Relaxed structures: F-43m CuBr(110) on Fddd Sc2Se3(001)

2 cells of CuBr(110) on 1 of Sc2Se3(001), with [1-12] along [110]; the film is strained by −3.3% and −3.6% in the plane and +4.1% along its normal. The learned potential PET-MAD placed the film on the substrate, for up to three pairs of terminations. DFT then relaxed up to 6 Å on each side of the interface, with the rest of the substrate held and the rest of the film rigid, and the same atoms of each slab alone.

The interface (24 Br, 24 Cu, 16 Sc and 24 Se atoms), relaxed in r2SCAN+rVV10:
88
Lattice="6.6451 0 0 2.197 6.2713 0 0 0 60.48" pbc="T T F"
Se 2.344 1.654 7.245
Se 6.494 4.615 7.243
Sc 4.418 3.141 7.617
Sc 3.322 0.005 9.111
Sc 7.741 3.138 9.102
Se 5.552 1.521 9.251
Se 3.286 4.755 9.254
Se 2.226 1.606 11.061
Se 6.619 4.666 11.061
Sc 4.42 3.136 11.154
Se 5.53 1.603 13.033
Sc 1.099 3.136 13.01
Se 3.312 4.668 13.033
Sc 0 0 14.893
Se 2.2 1.583 14.92
Sc 4.421 3.136 14.947
Se 6.643 4.688 14.92
Se 5.566 1.554 16.806
Sc 1.099 3.136 16.83
Se 3.276 4.718 16.806
Sc 0 0 18.76
Se 2.178 1.582 18.784
Se 6.664 4.689 18.784
Sc 3.322 0 20.643
Se 5.544 1.552 20.671
Sc 1.099 3.136 20.698
Se 3.298 4.719 20.671
Sc 0 0 22.581
Se 2.213 1.532 22.557
Se 6.629 4.739 22.557
Sc 3.326 0.003 24.479
Se 5.526 1.539 24.511
Se 3.32 4.736 24.516
Sc 0.014 0.011 26.423
Se 2.229 1.576 26.394
Sc 4.434 3.147 26.4
Se 6.627 4.705 26.395
Sc 5.515 6.269 28.201
Se 5.464 1.536 28.256
Se 3.321 4.699 28.272
Cu 6.54 2.283 30.148
Br 2.218 1.489 30.346
Br 6.585 4.738 30.341
Cu 4.107 5.234 30.401
Br 5.653 1.651 32.379
Cu 3.303 2.136 32.379
Cu 7.533 5.544 32.389
Br 3.177 4.605 32.487
Cu 4.302 5.401 34.443
Br 2.246 1.549 34.481
Cu 6.592 2.308 34.508
Br 6.63 4.734 34.483
Br 5.546 1.579 36.546
Cu 3.241 2.299 36.547
Br 3.322 4.715 36.546
Cu 7.662 5.434 36.547
Br 2.224 1.579 38.616
Cu 6.563 2.299 38.617
Br 6.645 4.715 38.616
Cu 4.339 5.434 38.617
Br 5.546 1.579 40.686
Cu 3.241 2.299 40.687
Br 3.322 4.715 40.686
Cu 7.662 5.434 40.687
Br 2.224 1.579 42.757
Cu 6.563 2.299 42.757
Br 6.645 4.715 42.757
Cu 4.339 5.434 42.757
Br 5.546 1.579 44.827
Cu 3.241 2.299 44.828
Br 3.322 4.715 44.827
Cu 7.662 5.434 44.828
Br 2.224 1.579 46.897
Cu 6.563 2.299 46.898
Br 6.645 4.715 46.897
Cu 4.339 5.434 46.898
Br 5.384 1.465 48.801
Br 3.16 4.601 48.801
Cu 3.154 2.237 49.266
Cu 7.575 5.373 49.266
Br 1.813 1.299 50.951
Br 6.234 4.434 50.951
Cu 5.995 1.909 51.09
Cu 3.771 5.044 51.09
Cu 3.612 2.562 51.927
Cu 8.033 5.697 51.927
Br 5.228 1.355 53.251
Br 3.004 4.49 53.251

The strained slab of F-43m CuBr(110) alone (24 Br and 24 Cu atoms), relaxed in r2SCAN+rVV10:
48
Lattice="6.6451 0 0 2.197 6.2713 0 0 0 38.4" pbc="T T F"
Br 1.902 1.37 7.658
Br 6.323 4.506 7.658
Cu 6.899 2.558 8.983
Cu 4.676 5.695 8.984
Cu 2.61 1.876 9.842
Cu 7.031 5.011 9.842
Br 5.113 1.292 9.952
Br 2.89 4.429 9.953
Cu 6.466 2.242 11.618
Cu 4.243 5.379 11.618
Br 2.055 1.472 12.13
Br 6.477 4.607 12.13
Br 5.548 1.586 14.025
Cu 3.242 2.305 14.026
Br 3.324 4.721 14.025
Cu 7.663 5.441 14.026
Br 2.225 1.586 16.095
Cu 6.565 2.305 16.096
Br 6.646 4.721 16.095
Cu 4.341 5.441 16.096
Br 5.548 1.586 18.166
Cu 3.242 2.305 18.166
Br 3.324 4.721 18.166
Cu 7.663 5.441 18.166
Br 2.225 1.586 20.236
Cu 6.565 2.305 20.236
Br 6.646 4.721 20.236
Cu 4.341 5.441 20.236
Br 5.548 1.586 22.306
Cu 3.242 2.305 22.307
Br 3.324 4.721 22.306
Cu 7.663 5.441 22.307
Br 2.225 1.586 24.376
Cu 6.565 2.305 24.377
Br 6.646 4.721 24.376
Cu 4.341 5.441 24.377
Br 5.386 1.471 26.28
Br 3.162 4.607 26.28
Cu 3.156 2.244 26.745
Cu 7.577 5.379 26.745
Br 1.815 1.305 28.43
Br 6.236 4.441 28.43
Cu 5.996 1.915 28.569
Cu 3.772 5.051 28.569
Cu 3.614 2.568 29.406
Cu 8.035 5.704 29.406
Br 5.23 1.361 30.73
Br 3.006 4.497 30.73
